Relaxed structures from a DFT study of Hf at the Σ5 (310)[001] symmetric tilt grain boundary in fcc Cu

They can include metastable forms and reference structures, such as a clean host or a free molecule. Learned potentials proposed many of the starting structures, and made any amorphous part.

A periodic cell (Cu159Hf), relaxed in r2SCAN with the first 24 atoms held:
160
Lattice="7.1513 5.6536 0 -7.1513 5.6536 0 0 0 23.2678" pbc="T T T"
Cu 0.894 0.896 0
Cu -4.469 4.713 0
Cu -0.894 4.713 0
Cu 2.682 4.714 0
Cu -2.682 6.549 0
Cu 0.894 6.549 0
Cu 4.47 6.549 0
Cu -0.894 10.367 0
Cu -2.681 3.13 1.147
Cu 0.894 3.131 1.147
Cu -2.682 8.784 1.147
Cu 0.894 8.784 1.147
Cu -0.894 1.404 1.563
Cu -4.469 7.059 1.563
Cu -0.894 7.058 1.563
Cu 2.682 7.058 1.563
Cu -0.894 1.404 21.704
Cu -4.469 7.059 21.704
Cu -0.894 7.058 21.704
Cu 2.682 7.058 21.704
Cu -2.681 3.13 22.12
Cu 0.894 3.131 22.12
Cu -2.682 8.784 22.12
Cu 0.894 8.784 22.12
Cu -6.256 5.356 2.091
Cu -2.681 5.355 2.095
Cu 0.894 5.357 2.091
Cu 4.469 5.354 2.079
Cu -4.467 3.697 2.698
Cu -0.894 3.697 2.699
Cu 2.681 3.693 2.697
Cu -0.892 9.348 2.695
Cu 0.892 1.951 3.282
Cu -2.68 7.603 3.281
Cu 0.897 7.606 3.281
Cu 4.471 7.606 3.284
Cu -4.469 5.932 3.82
Cu -0.891 5.932 3.82
Cu 2.693 5.925 3.812
Cu 6.249 5.923 3.812
Cu -2.68 4.238 4.382
Cu 0.897 4.237 4.372
Cu 4.471 4.233 4.361
Cu 0.893 9.892 4.371
Cu -0.894 2.534 4.958
Cu 2.682 2.539 4.954
Cu -0.889 8.195 4.952
Cu 2.688 8.19 4.957
Cu 0.872 0.83 5.507
Cu -2.679 6.496 5.53
Cu 0.921 6.485 5.506
Cu 4.471 6.472 5.525
Cu -4.474 4.798 6.066
Cu -0.882 4.797 6.066
Cu 2.689 4.8 6.083
Cu -0.896 10.454 6.083
Cu -2.678 3.077 6.636
Cu 0.891 3.107 6.631
Cu -2.68 8.771 6.639
Cu 0.902 8.765 6.63
Cu -0.907 1.403 7.231
Cu -4.495 7.055 7.195
Cu -0.859 7.057 7.19
Cu 2.701 7.059 7.23
Cu -2.675 5.321 7.743
Cu -6.258 5.38 7.77
Cu 0.903 5.38 7.77
Cu 4.471 5.355 7.824
Cu -4.466 3.704 8.329
Cu -0.886 3.702 8.33
Cu 2.645 3.723 8.361
Cu -0.849 9.38 8.361
Cu 0.872 1.976 8.883
Cu 0.922 7.637 8.879
Cu 4.472 7.625 8.935
Hf -2.672 7.576 9.08
Cu 2.663 5.973 9.549
Cu 6.279 5.97 9.548
Cu -4.612 5.924 9.553
Cu -0.734 5.926 9.56
Cu -2.675 4.353 10.041
Cu 0.906 4.246 10.085
Cu 4.47 4.339 10.136
Cu 0.891 9.908 10.087
Cu -0.897 2.547 10.494
Cu 2.691 8.206 10.492
Cu 2.503 2.518 10.595
Cu -0.702 8.18 10.597
Cu 0.872 0.915 11.741
Cu -4.457 4.762 11.658
Cu -0.893 4.759 11.659
Cu 2.683 4.766 11.663
Cu 0.925 6.572 11.741
Cu 4.47 6.631 11.655
Cu -0.888 10.423 11.665
Cu -2.677 6.598 11.77
Cu -0.887 2.523 12.796
Cu 2.685 8.18 12.795
Cu 2.727 2.528 12.855
Cu -0.929 8.184 12.857
Cu -2.676 4.232 13.229
Cu 0.9 4.237 13.219
Cu 4.474 4.27 13.234
Cu 0.899 9.893 13.218
Cu -4.46 5.938 13.777
Cu -0.895 5.939 13.775
Cu 2.679 5.952 13.761
Cu 6.268 5.951 13.765
Cu 0.904 1.955 14.361
Cu -2.677 7.609 14.418
Cu 0.896 7.61 14.361
Cu 4.475 7.606 14.358
Cu -4.466 3.688 14.948
Cu -0.887 3.688 14.948
Cu 2.686 3.707 14.967
Cu -0.89 9.361 14.968
Cu -6.25 5.37 15.487
Cu -2.677 5.365 15.49
Cu 0.896 5.37 15.485
Cu 4.474 5.377 15.491
Cu -0.888 1.408 16.045
Cu 2.685 7.063 16.044
Cu -4.472 7.065 16.06
Cu -0.884 7.066 16.058
Cu -2.677 3.106 16.625
Cu 0.895 3.109 16.628
Cu -2.679 8.771 16.645
Cu 0.9 8.764 16.628
Cu -4.465 4.807 17.192
Cu -0.893 4.807 17.193
Cu 2.682 4.812 17.201
Cu -0.89 10.466 17.202
Cu 0.895 0.841 17.745
Cu -2.679 6.496 17.743
Cu 0.899 6.495 17.743
Cu 4.473 6.496 17.746
Cu -0.892 2.541 18.309
Cu 2.681 2.546 18.315
Cu -0.89 8.198 18.314
Cu 2.685 8.195 18.309
Cu -2.68 4.24 18.889
Cu 0.892 4.242 18.89
Cu 4.472 4.245 18.899
Cu 0.899 9.896 18.89
Cu -4.468 5.933 19.449
Cu -0.894 5.933 19.449
Cu 2.683 5.933 19.453
Cu 6.26 5.933 19.454
Cu 0.895 1.955 19.984
Cu -2.68 7.61 19.984
Cu 0.895 7.609 19.984
Cu 4.471 7.608 19.986
Cu -4.469 3.696 20.57
Cu -0.895 3.697 20.57
Cu 2.68 3.699 20.573
Cu -0.891 9.352 20.573
Cu -6.254 5.357 21.175
Cu -2.682 5.358 21.173
Cu 0.892 5.358 21.174
Cu 4.471 5.357 21.178

A periodic cell (Cu159Hf), relaxed in r2SCAN with the first 24 atoms held:
160
Lattice="7.1513 5.6536 0 -7.1513 5.6536 0 0 0 23.2678" pbc="T T T"
Cu 0.894 0.896 0
Cu -4.469 4.713 0
Cu -0.894 4.713 0
Cu 2.682 4.714 0
Cu -2.682 6.549 0
Cu 0.894 6.549 0
Cu 4.47 6.549 0
Cu -0.894 10.367 0
Cu -2.681 3.13 1.147
Cu 0.894 3.131 1.147
Cu -2.682 8.784 1.147
Cu 0.894 8.784 1.147
Cu -0.894 1.404 1.563
Cu -4.469 7.059 1.563
Cu -0.894 7.058 1.563
Cu 2.682 7.058 1.563
Cu -0.894 1.404 21.704
Cu -4.469 7.059 21.704
Cu -0.894 7.058 21.704
Cu 2.682 7.058 21.704
Cu -2.681 3.13 22.12
Cu 0.894 3.131 22.12
Cu -2.682 8.784 22.12
Cu 0.894 8.784 22.12
Cu -6.253 5.354 2.089
Cu -2.676 5.354 2.093
Cu 0.89 5.354 2.094
Cu 4.465 5.352 2.09
Cu -4.465 3.69 2.695
Cu -0.892 3.689 2.705
Cu 2.679 3.689 2.697
Cu -0.893 9.341 2.697
Cu 0.887 1.942 3.275
Cu -2.679 7.6 3.285
Cu 0.891 7.601 3.285
Cu 4.477 7.597 3.275
Cu -4.465 5.92 3.814
Cu -0.892 5.921 3.826
Cu 2.678 5.92 3.815
Cu 6.257 5.928 3.791
Cu -2.679 4.224 4.381
Cu 0.895 4.222 4.382
Cu 4.464 4.232 4.363
Cu 0.9 9.887 4.363
Cu 2.663 2.518 4.937
Cu 2.703 8.175 4.935
Cu -0.893 2.509 4.968
Cu -0.893 8.184 4.976
Cu 0.904 0.834 5.522
Cu -2.687 6.467 5.521
Cu 0.903 6.467 5.522
Cu 4.459 6.488 5.521
Cu -0.895 10.484 6.023
Cu -4.467 4.792 6.076
Cu -0.89 4.754 6.07
Cu 2.682 4.788 6.075
Cu -2.719 8.738 6.597
Cu 0.932 8.741 6.598
Cu -2.691 3.089 6.655
Cu 0.906 3.084 6.658
Cu -0.887 6.974 7.2
Cu -4.447 7.068 7.233
Cu 2.662 7.071 7.231
Cu -0.895 1.371 7.253
Cu -2.71 5.339 7.788
Cu 0.932 5.336 7.79
Cu -6.201 5.415 7.796
Cu 4.408 5.416 7.797
Cu -0.891 3.683 8.32
Cu -4.506 3.678 8.359
Cu 2.725 3.672 8.364
Hf -0.898 9.328 8.403
Cu 0.883 1.972 8.931
Cu 4.478 7.634 8.928
Cu -2.735 7.516 8.994
Cu 0.955 7.521 8.991
Cu -0.887 5.914 9.474
Cu -4.531 5.923 9.565
Cu 2.747 5.925 9.574
Cu 6.249 6.023 9.633
Cu -2.684 4.28 10.061
Cu 0.902 4.27 10.058
Cu 4.413 4.189 10.216
Cu 0.95 9.854 10.205
Cu 2.624 2.502 10.529
Cu -0.895 2.613 10.514
Cu 2.742 8.168 10.528
Cu -0.889 8.013 10.614
Cu -0.887 4.84 11.643
Cu -0.89 10.367 11.647
Cu 0.876 0.935 11.684
Cu -4.401 4.786 11.691
Cu 2.614 4.776 11.696
Cu -2.718 6.636 11.741
Cu 0.942 6.636 11.732
Cu 4.486 6.586 11.679
Cu -0.891 2.541 12.802
Cu 2.656 2.548 12.822
Cu 2.719 8.205 12.819
Cu -0.888 8.214 12.874
Cu -2.645 4.271 13.248
Cu 4.454 4.268 13.218
Cu 0.918 9.924 13.217
Cu 0.863 4.267 13.255
Cu 6.26 5.952 13.737
Cu -4.465 5.972 13.775
Cu -0.89 5.978 13.768
Cu 2.685 5.971 13.773
Cu 0.884 1.966 14.373
Cu -2.692 7.634 14.371
Cu 0.915 7.634 14.37
Cu 4.487 7.621 14.373
Cu -4.456 3.716 14.957
Cu -0.892 3.706 14.964
Cu 2.674 3.715 14.958
Cu -0.89 9.382 14.968
Cu -6.252 5.385 15.485
Cu -2.674 5.394 15.495
Cu 0.894 5.395 15.496
Cu 4.471 5.385 15.486
Cu -0.891 1.414 16.05
Cu -4.471 7.08 16.054
Cu -0.89 7.087 16.05
Cu 2.69 7.08 16.055
Cu -2.676 3.122 16.636
Cu 0.894 3.121 16.635
Cu -2.682 8.777 16.63
Cu 0.9 8.777 16.63
Cu -4.465 4.823 17.195
Cu -0.892 4.825 17.197
Cu 2.682 4.822 17.196
Cu -0.891 10.475 17.2
Cu 0.897 0.851 17.745
Cu -2.68 6.51 17.747
Cu 0.897 6.51 17.748
Cu 4.473 6.504 17.746
Cu -0.892 2.551 18.311
Cu 2.683 2.554 18.314
Cu -0.892 8.207 18.313
Cu 2.685 8.207 18.315
Cu 4.469 4.249 18.89
Cu -2.68 4.252 18.893
Cu 0.895 4.252 18.892
Cu 0.898 9.903 18.891
Cu 6.26 5.94 19.45
Cu -4.469 5.94 19.452
Cu -0.892 5.941 19.451
Cu 2.684 5.94 19.451
Cu 0.896 1.962 19.984
Cu -2.681 7.615 19.986
Cu 0.896 7.615 19.986
Cu 4.471 7.615 19.985
Cu -4.469 3.704 20.576
Cu -0.894 3.701 20.57
Cu 2.682 3.703 20.573
Cu -0.894 9.357 20.572
Cu -6.258 5.361 21.174
Cu -2.68 5.36 21.175
Cu 0.896 5.36 21.175
Cu 4.472 5.36 21.174

A periodic cell (Cu159Hf), relaxed in r2SCAN with the first 24 atoms held:
160
Lattice="7.1513 5.6536 0 -7.1513 5.6536 0 0 0 23.2678" pbc="T T T"
Cu 0.894 0.896 0
Cu -4.469 4.713 0
Cu -0.894 4.713 0
Cu 2.682 4.714 0
Cu -2.682 6.549 0
Cu 0.894 6.549 0
Cu 4.47 6.549 0
Cu -0.894 10.367 0
Cu -2.681 3.13 1.147
Cu 0.894 3.131 1.147
Cu -2.682 8.784 1.147
Cu 0.894 8.784 1.147
Cu -0.894 1.404 1.563
Cu -4.469 7.059 1.563
Cu -0.894 7.058 1.563
Cu 2.682 7.058 1.563
Cu -0.894 1.404 21.704
Cu -4.469 7.059 21.704
Cu -0.894 7.058 21.704
Cu 2.682 7.058 21.704
Cu -2.681 3.13 22.12
Cu 0.894 3.131 22.12
Cu -2.682 8.784 22.12
Cu 0.894 8.784 22.12
Cu -6.255 5.355 2.086
Cu -2.681 5.357 2.091
Cu 0.894 5.357 2.09
Cu 4.47 5.354 2.089
Cu -4.468 3.696 2.692
Cu -0.893 3.702 2.681
Cu 2.684 3.696 2.695
Cu -0.894 9.349 2.697
Cu 0.902 1.95 3.271
Cu -2.676 7.607 3.283
Cu 0.888 7.606 3.283
Cu 4.465 7.605 3.266
Cu -4.459 5.928 3.81
Cu -0.894 5.926 3.82
Cu 2.675 5.929 3.808
Cu 6.261 5.931 3.807
Cu -2.677 4.23 4.371
Cu 0.892 4.233 4.367
Cu 4.471 4.241 4.375
Cu 0.899 9.895 4.367
Cu -0.893 2.545 4.914
Cu 2.68 8.19 4.944
Cu 2.694 2.536 4.951
Cu -0.895 8.194 4.959
Cu 0.912 0.843 5.499
Cu -2.67 6.479 5.522
Cu 0.884 6.481 5.521
Cu 4.459 6.503 5.487
Cu -4.447 4.795 6.061
Cu -0.891 4.779 6.087
Cu 2.664 4.803 6.055
Cu -0.885 10.471 6.056
Cu -2.681 3.093 6.642
Cu 0.892 3.096 6.62
Cu -2.679 8.757 6.637
Cu 0.899 8.755 6.613
Cu -0.888 1.451 7.135
Cu -4.44 7.045 7.211
Cu -0.894 7.027 7.211
Cu 2.664 7.064 7.21
Cu -6.211 5.374 7.724
Cu 4.434 5.399 7.691
Cu -2.662 5.326 7.806
Cu 0.888 5.346 7.807
Cu -4.473 3.687 8.31
Cu 2.641 3.671 8.277
Cu -0.863 9.323 8.272
Cu -0.87 3.659 8.369
Cu 0.946 1.949 8.902
Cu -2.647 7.553 8.884
Cu 0.857 7.592 8.866
Cu 4.435 7.614 8.927
Cu 6.263 5.955 9.248
Cu -4.43 5.944 9.524
Cu 2.667 5.963 9.521
Cu -0.876 5.901 9.559
Cu 4.451 4.197 9.802
Cu 0.858 9.988 10.018
Cu -2.691 4.183 10.092
Cu 0.962 4.223 10.142
Cu -0.843 2.394 10.48
Cu 2.775 2.543 10.475
Cu -0.881 8.194 10.475
Cu 2.502 8.23 10.461
Cu 1.089 1.025 11.641
Cu -0.891 4.654 11.631
Cu -4.496 4.758 11.632
Cu 2.95 4.808 11.632
Hf 6.01 5.096 11.633
Cu 0.885 6.511 11.635
Cu -2.637 6.552 11.631
Cu 4.273 7.083 11.627
Cu -0.845 2.398 12.789
Cu 2.779 2.545 12.795
Cu -0.891 8.196 12.79
Cu 2.51 8.231 12.806
Cu 0.963 4.224 13.121
Cu -2.689 4.183 13.174
Cu 0.854 9.985 13.244
Cu 4.448 4.205 13.467
Cu -4.433 5.943 13.742
Cu -0.875 5.9 13.705
Cu 2.663 5.964 13.744
Cu 6.261 5.959 14.02
Cu 4.436 7.616 14.342
Cu 0.947 1.951 14.364
Cu -2.646 7.553 14.381
Cu 0.857 7.596 14.396
Cu -0.869 3.66 14.899
Cu -4.474 3.688 14.956
Cu 2.64 3.672 14.993
Cu -0.866 9.325 14.993
Cu -2.661 5.327 15.458
Cu 0.889 5.349 15.459
Cu -6.212 5.375 15.541
Cu 4.432 5.401 15.576
Cu -0.888 1.452 16.134
Cu -4.439 7.045 16.055
Cu -0.893 7.029 16.055
Cu 2.662 7.065 16.056
Cu -2.681 3.096 16.625
Cu 0.893 3.097 16.647
Cu -2.679 8.759 16.631
Cu 0.898 8.757 16.651
Cu -4.447 4.796 17.206
Cu -0.891 4.78 17.18
Cu 2.664 4.806 17.214
Cu -0.889 10.471 17.21
Cu -2.669 6.48 17.742
Cu 0.885 6.483 17.745
Cu 0.913 0.842 17.766
Cu 4.459 6.504 17.78
Cu 2.693 2.536 18.317
Cu -0.896 8.195 18.308
Cu 2.678 8.19 18.322
Cu -0.895 2.547 18.354
Cu -2.676 4.233 18.895
Cu 0.891 4.235 18.899
Cu 4.469 4.241 18.893
Cu 0.898 9.896 18.899
Cu -0.893 5.927 19.448
Cu -4.46 5.929 19.456
Cu 2.674 5.93 19.46
Cu 6.26 5.931 19.46
Cu 0.901 1.952 19.994
Cu -2.675 7.607 19.984
Cu 0.888 7.607 19.985
Cu 4.466 7.607 20
Cu -4.469 3.697 20.574
Cu -0.893 3.704 20.587
Cu 2.682 3.696 20.574
Cu -0.894 9.349 20.57
Cu -6.256 5.356 21.179
Cu -2.68 5.359 21.176
Cu 0.895 5.358 21.177
Cu 4.47 5.356 21.177

A slab (Cu159Hf), relaxed in r2SCAN with the first 24 atoms held:
160
Lattice="7.1513 5.6536 0 -7.1513 5.6536 0 0 0 35.08" pbc="T T F"
Cu -0.896 1.426 16.55
Cu -4.472 7.081 16.55
Cu -0.896 7.08 16.55
Cu 2.679 7.08 16.55
Cu -2.684 3.153 16.962
Cu 0.891 3.153 16.962
Cu -2.684 8.807 16.962
Cu 0.891 8.807 16.962
Cu 0.891 0.918 18.105
Cu -4.472 4.739 18.09
Cu -0.896 4.739 18.09
Cu 2.679 4.74 18.09
Cu -2.684 6.572 18.105
Cu 0.891 6.572 18.105
Cu 4.467 6.572 18.105
Cu -0.896 10.393 18.09
Cu -2.684 3.146 19.253
Cu 0.891 3.147 19.253
Cu -2.684 8.8 19.253
Cu 0.891 8.8 19.253
Cu -0.896 1.416 19.671
Cu -4.472 7.071 19.671
Cu -0.896 7.07 19.671
Cu 2.679 7.07 19.671
Cu -4.467 4.874 6.491
Cu -0.892 4.875 6.49
Cu 2.684 4.874 6.491
Cu -0.891 10.528 6.492
Cu 0.897 0.874 6.996
Cu -2.679 6.528 6.996
Cu 0.896 6.528 6.995
Cu 4.472 6.528 6.995
Cu -0.892 2.561 7.472
Cu 2.684 2.561 7.473
Cu -0.892 8.214 7.471
Cu 2.684 8.214 7.472
Cu -2.679 4.226 8.008
Cu 0.896 4.227 8.008
Cu 4.472 4.227 8.007
Cu 0.897 9.88 8.007
Cu -4.468 5.982 8.633
Cu -0.892 5.981 8.631
Cu 2.683 5.981 8.632
Cu 6.259 5.982 8.632
Cu 0.895 2.028 9.191
Cu -2.68 7.682 9.19
Cu 0.895 7.681 9.19
Cu 4.471 7.681 9.19
Cu -4.469 3.709 9.747
Cu -0.894 3.709 9.747
Cu 2.682 3.71 9.748
Cu -0.893 9.363 9.746
Cu -6.257 5.392 10.309
Cu -2.681 5.393 10.309
Cu 0.894 5.392 10.309
Cu 4.47 5.392 10.309
Cu -0.894 1.436 10.883
Cu -4.468 7.09 10.882
Cu -0.893 7.089 10.881
Cu 2.683 7.089 10.881
Cu -2.682 3.132 11.452
Cu 0.894 3.132 11.452
Cu -2.681 8.786 11.451
Cu 0.894 8.786 11.451
Cu -4.469 4.827 12.015
Cu -0.893 4.827 12.016
Cu 2.682 4.827 12.015
Cu -0.894 10.48 12.014
Cu 0.894 0.862 12.576
Cu -2.682 6.516 12.576
Cu 0.894 6.516 12.576
Cu 4.469 6.516 12.576
Cu -0.895 2.563 13.144
Cu 2.681 2.563 13.143
Cu -0.894 8.216 13.142
Cu 2.681 8.216 13.143
Cu -2.684 4.262 13.717
Cu 0.892 4.262 13.718
Cu 4.468 4.261 13.717
Cu 0.892 9.915 13.716
Cu -4.472 5.955 14.283
Cu -0.896 5.955 14.284
Cu 2.68 5.954 14.283
Cu 6.255 5.954 14.282
Cu 0.891 1.977 14.823
Cu -2.684 7.631 14.823
Cu 0.892 7.63 14.823
Cu 4.467 7.631 14.823
Cu -4.473 3.718 15.402
Cu -0.897 3.718 15.403
Cu 2.679 3.717 15.403
Cu -0.896 9.371 15.402
Cu -6.26 5.38 16.005
Cu -2.685 5.379 16.006
Cu 0.892 5.379 16.006
Cu 4.467 5.38 16.005
Cu -6.253 5.375 20.201
Cu -2.681 5.372 20.203
Cu 0.888 5.373 20.203
Cu 4.459 5.375 20.202
Cu -4.468 3.713 20.802
Cu -0.897 3.707 20.807
Cu 2.675 3.714 20.802
Cu -0.896 9.376 20.787
Cu 0.894 1.971 21.394
Cu -2.683 7.626 21.393
Cu 0.892 7.628 21.393
Cu 4.467 7.624 21.395
Cu -4.46 5.947 21.935
Cu -0.894 5.942 21.933
Cu 2.672 5.948 21.934
Cu 6.257 5.953 21.922
Cu -2.676 4.251 22.499
Cu 0.887 4.251 22.5
Cu 4.469 4.263 22.478
Cu 0.895 9.917 22.479
Cu -0.894 2.552 23.081
Cu 2.684 2.564 23.069
Cu -0.893 8.219 23.05
Cu 2.68 8.217 23.069
Cu 0.906 0.862 23.639
Cu -2.669 6.516 23.64
Cu 0.881 6.515 23.64
Cu 4.461 6.515 23.639
Cu -4.456 4.824 24.191
Cu -0.894 4.814 24.208
Cu 2.67 4.825 24.191
Cu -0.893 10.49 24.169
Cu -2.673 8.8 24.743
Cu 0.887 8.799 24.744
Cu -2.684 3.105 24.786
Cu 0.897 3.107 24.786
Cu -0.892 1.411 25.349
Cu -4.442 7.097 25.333
Cu 2.655 7.097 25.334
Cu -0.892 7.11 25.359
Cu -6.228 5.422 25.885
Cu -2.644 5.408 25.916
Cu 0.857 5.408 25.916
Cu 4.442 5.423 25.885
Cu -4.467 3.71 26.424
Cu -0.892 3.663 26.444
Cu 2.684 3.71 26.423
Cu -0.892 9.442 26.419
Cu 0.928 1.9 27.114
Cu 4.44 7.556 27.113
Cu -2.645 7.717 27.051
Cu 0.862 7.718 27.053
Cu -4.35 5.966 27.616
Cu 2.567 5.968 27.615
Cu 6.259 5.957 27.639
Hf -0.893 5.93 27.939
Cu -2.803 4.126 28.117
Cu 1.02 4.125 28.116
Cu 4.393 4.365 28.092
Cu 0.973 10.02 28.092
Cu 2.792 2.552 28.626
Cu -0.892 2.691 28.618
Cu 2.576 8.208 28.626
Cu -0.893 8.54 28.638

A slab (Cu159Hf), relaxed in r2SCAN with the first 24 atoms held:
160
Lattice="7.1513 5.6536 0 -7.1513 5.6536 0 0 0 35.08" pbc="T T F"
Cu -0.896 1.426 16.55
Cu -4.472 7.081 16.55
Cu -0.896 7.08 16.55
Cu 2.679 7.08 16.55
Cu -2.684 3.153 16.962
Cu 0.891 3.153 16.962
Cu -2.684 8.807 16.962
Cu 0.891 8.807 16.962
Cu 0.891 0.918 18.105
Cu -4.472 4.739 18.09
Cu -0.896 4.739 18.09
Cu 2.679 4.74 18.09
Cu -2.684 6.572 18.105
Cu 0.891 6.572 18.105
Cu 4.467 6.572 18.105
Cu -0.896 10.393 18.09
Cu -2.684 3.146 19.253
Cu 0.891 3.147 19.253
Cu -2.684 8.8 19.253
Cu 0.891 8.8 19.253
Cu -0.896 1.416 19.671
Cu -4.472 7.071 19.671
Cu -0.896 7.07 19.671
Cu 2.679 7.07 19.671
Cu -4.465 4.874 6.495
Cu -0.889 4.874 6.495
Cu 2.687 4.875 6.496
Cu -0.888 10.529 6.496
Cu 0.899 0.874 7
Cu -2.676 6.527 6.999
Cu 0.899 6.527 6.999
Cu 4.475 6.527 7
Cu -0.889 2.561 7.477
Cu 2.687 2.561 7.476
Cu -0.889 8.214 7.475
Cu 2.687 8.214 7.476
Cu -2.677 4.226 8.011
Cu 0.899 4.226 8.01
Cu 4.475 4.227 8.011
Cu 0.899 9.881 8.011
Cu -4.465 5.981 8.635
Cu -0.889 5.981 8.634
Cu 2.686 5.981 8.635
Cu 6.262 5.981 8.635
Cu 0.898 2.028 9.193
Cu -2.678 7.682 9.192
Cu 0.897 7.681 9.192
Cu 4.473 7.682 9.193
Cu -4.466 3.71 9.749
Cu -0.891 3.71 9.75
Cu 2.685 3.71 9.75
Cu -0.891 9.363 9.749
Cu -6.254 5.392 10.312
Cu -2.678 5.393 10.311
Cu 0.896 5.393 10.311
Cu 4.472 5.392 10.312
Cu -0.891 1.436 10.883
Cu -4.466 7.09 10.884
Cu -0.891 7.089 10.883
Cu 2.684 7.09 10.884
Cu -2.68 3.133 11.454
Cu 0.896 3.133 11.454
Cu -2.679 8.786 11.453
Cu 0.896 8.786 11.453
Cu -4.467 4.827 12.017
Cu -0.892 4.826 12.018
Cu 2.684 4.827 12.017
Cu -0.891 10.481 12.015
Cu 0.896 0.864 12.577
Cu -2.68 6.516 12.578
Cu 0.895 6.516 12.578
Cu 4.471 6.517 12.577
Cu -0.893 2.562 13.144
Cu 2.683 2.563 13.145
Cu -0.893 8.217 13.144
Cu 2.682 8.216 13.145
Cu -2.683 4.262 13.72
Cu 0.895 4.262 13.72
Cu 4.469 4.262 13.718
Cu 0.893 9.916 13.718
Cu -4.471 5.955 14.284
Cu -0.895 5.955 14.284
Cu 2.681 5.955 14.284
Cu 6.256 5.955 14.282
Cu 0.893 1.978 14.823
Cu -2.684 7.631 14.823
Cu 0.893 7.631 14.823
Cu 4.468 7.631 14.823
Cu -4.473 3.717 15.404
Cu -0.896 3.717 15.401
Cu 2.68 3.718 15.405
Cu -0.896 9.371 15.404
Cu -6.26 5.38 16.005
Cu -2.684 5.379 16.006
Cu 0.892 5.379 16.006
Cu 4.469 5.379 16.006
Cu -6.257 5.372 20.201
Cu -2.682 5.373 20.203
Cu 0.889 5.373 20.204
Cu 4.463 5.371 20.202
Cu -4.47 3.711 20.801
Cu -0.896 3.711 20.809
Cu 2.677 3.71 20.802
Cu -0.896 9.362 20.807
Cu 0.885 1.966 21.389
Cu -2.679 7.623 21.397
Cu 0.888 7.624 21.399
Cu 4.473 7.62 21.389
Cu -4.47 5.943 21.933
Cu -0.894 5.942 21.945
Cu 2.68 5.943 21.933
Cu 6.256 5.952 21.912
Cu -2.684 4.251 22.497
Cu 0.896 4.251 22.496
Cu 4.463 4.258 22.484
Cu 0.899 9.914 22.484
Cu -0.894 2.546 23.078
Cu 2.665 2.552 23.051
Cu -0.894 8.214 23.094
Cu 2.7 8.207 23.05
Cu 0.903 0.873 23.648
Cu -2.693 6.497 23.641
Cu 0.905 6.499 23.642
Cu 4.461 6.526 23.647
Cu -4.474 4.826 24.212
Cu -0.893 4.785 24.199
Cu 2.684 4.827 24.21
Cu -0.894 10.518 24.157
Cu -2.721 8.772 24.733
Cu 0.932 8.771 24.733
Cu -2.696 3.133 24.789
Cu 0.907 3.132 24.789
Cu -0.893 7.015 25.324
Cu -0.895 1.442 25.373
Cu -4.456 7.125 25.358
Cu 2.668 7.125 25.358
Cu -2.718 5.409 25.913
Cu 0.927 5.409 25.913
Cu -6.223 5.474 25.924
Cu 4.435 5.473 25.924
Cu -4.531 3.723 26.502
Cu -0.894 3.748 26.462
Cu 2.743 3.721 26.502
Hf -0.893 9.342 26.546
Cu 0.875 2.017 27.102
Cu 4.489 7.673 27.099
Cu -2.739 7.545 27.196
Cu 0.956 7.544 27.197
Cu -0.893 5.972 27.625
Cu -4.543 5.953 27.66
Cu 2.757 5.951 27.663
Cu 6.255 6.038 27.752
Cu -2.712 4.319 28.102
Cu 0.925 4.317 28.103
Cu 4.446 4.27 28.301
Cu 0.919 9.927 28.302
Cu -0.895 2.744 28.645
Cu 2.621 2.609 28.655
Cu 2.745 8.264 28.656
Cu -0.893 8.213 28.805
